Relaxed structures: Fm-3m Xe(100) on Fm-3m Tl2PtCl6(100)

5 cells of Xe(100) on 2 of Tl2PtCl6(100), with [031] along [001]; the film is strained by +0.2% and +0.2% in the plane and +0.5% along its normal. The learned potential PET-MAD placed the film on the substrate, for up to three pairs of terminations. DFT then relaxed up to 6 Å on each side of the interface, with the rest of the substrate held and the rest of the film rigid, and the same atoms of each slab alone.

The interface (Cl48Pt8Tl16Xe30), relaxed in r2SCAN+rVV10:
102
Lattice="6.8572 6.8572 0 -6.8572 6.8572 0 0 0 51.84" pbc="T T F"
Cl 3.421 3.421 6.704
Cl 3.421 10.279 6.704
Tl -3.443 6.856 7.031
Tl 3.414 6.856 7.031
Pt -3.432 10.28 9.041
Pt 3.425 10.28 9.041
Cl -1.795 5.084 9.057
Cl 1.772 5.069 9.061
Cl 5.062 5.084 9.057
Cl -5.073 8.622 9.067
Cl -1.784 8.629 9.054
Cl 1.784 8.622 9.067
Cl 5.074 8.629 9.054
Cl 1.772 11.927 9.061
Cl -3.426 10.281 11.381
Cl 3.431 10.281 11.381
Tl 0.006 3.426 11.486
Tl 0.006 10.283 11.486
Tl -3.426 6.853 11.554
Cl -0.002 6.856 11.631
Tl 3.431 6.853 11.554
Cl 6.855 6.856 11.631
Pt 0 0 13.966
Cl -1.646 1.646 13.966
Cl 1.646 1.646 13.966
Cl -5.212 5.212 13.966
Cl -1.646 5.212 13.966
Cl 1.646 5.212 13.966
Cl 5.212 5.212 13.966
Pt 0 6.857 13.966
Cl -1.646 8.503 13.966
Cl 1.646 8.503 13.966
Cl 0 0 16.294
Cl 0 6.857 16.294
Tl 0 3.429 16.391
Tl -3.429 6.857 16.391
Tl 3.429 6.857 16.391
Tl 0 10.286 16.391
Cl -3.429 3.429 16.488
Cl 3.429 3.429 16.488
Cl -1.783 1.783 18.815
Cl 1.783 1.783 18.815
Pt -3.429 3.429 18.815
Pt 3.429 3.429 18.815
Cl -5.074 5.074 18.815
Cl -1.783 5.074 18.815
Cl 1.783 5.074 18.815
Cl 5.074 5.074 18.815
Cl -1.783 8.64 18.815
Cl 1.783 8.64 18.815
Cl -3.429 3.43 21.144
Cl 3.429 3.43 21.144
Tl 0.003 3.432 21.228
Tl 0.002 10.286 21.229
Tl -3.425 6.858 21.286
Tl 3.428 6.861 21.286
Cl 0 0.003 21.399
Cl 0.002 6.866 21.417
Pt -0.001 0.004 23.737
Cl -1.643 1.654 23.712
Cl 1.642 1.655 23.714
Cl -1.638 5.207 23.726
Cl 1.646 5.215 23.728
Cl -1.646 8.509 23.731
Cl 1.635 8.52 23.742
Cl -1.641 12.066 23.712
Cl 1.641 12.066 23.718
Pt 0 6.862 23.755
Tl 0.005 3.428 25.69
Tl -0.011 10.303 25.695
Cl -0.003 0.007 26.063
Cl -0.003 6.858 26.082
Xe 3.196 3.309 29.337
Xe 4.592 7.472 29.327
Xe -5.082 5.974 29.41
Xe -0.964 4.735 29.518
Xe 0.47 8.708 29.553
Xe 0.438 1.908 32.574
Xe 1.84 6.03 32.624
Xe -2.308 7.451 32.648
Xe 3.207 10.181 32.622
Xe -0.937 11.533 32.598
Xe 3.193 3.303 35.706
Xe -0.921 4.675 35.706
Xe -5.036 6.046 35.706
Xe 4.564 7.418 35.706
Xe 0.45 8.789 35.706
Xe 0.45 1.932 38.781
Xe 1.821 6.046 38.781
Xe -2.293 7.418 38.781
Xe 3.193 10.16 38.781
Xe -0.921 11.532 38.781
Xe 3.178 3.31 41.891
Xe -0.936 4.682 41.891
Xe -5.051 6.053 41.891
Xe 4.549 7.424 41.891
Xe 0.435 8.796 41.891
Xe 0.432 1.937 45.02
Xe 1.804 6.051 45.02
Xe -2.311 7.423 45.02
Xe 3.175 10.166 45.02
Xe -0.939 11.537 45.02

The strained slab of Fm-3m Xe(100) alone (Xe30), relaxed in r2SCAN+rVV10:
30
Lattice="6.8572 6.8572 0 -6.8572 6.8572 0 0 0 28.8" pbc="T T F"
Xe 3.171 3.311 6.625
Xe -0.92 4.669 6.617
Xe -5.042 6.041 6.606
Xe 4.557 7.433 6.626
Xe 0.434 8.786 6.612
Xe 0.444 1.934 9.774
Xe 1.83 6.061 9.773
Xe -2.294 7.417 9.754
Xe 3.188 10.181 9.772
Xe -0.924 11.53 9.764
Xe 3.198 3.31 12.88
Xe -0.916 4.681 12.88
Xe -5.031 6.052 12.88
Xe 4.569 7.424 12.88
Xe 0.455 8.795 12.88
Xe 0.455 1.938 15.955
Xe 1.827 6.052 15.955
Xe -2.288 7.424 15.955
Xe 3.198 10.167 15.955
Xe -0.916 11.538 15.955
Xe 3.183 3.316 19.065
Xe -0.931 4.688 19.065
Xe -5.046 6.059 19.065
Xe 4.554 7.431 19.065
Xe 0.44 8.802 19.065
Xe 0.437 1.943 22.194
Xe 1.809 6.058 22.194
Xe -2.306 7.429 22.194
Xe 3.18 10.172 22.194
Xe -0.934 11.543 22.194
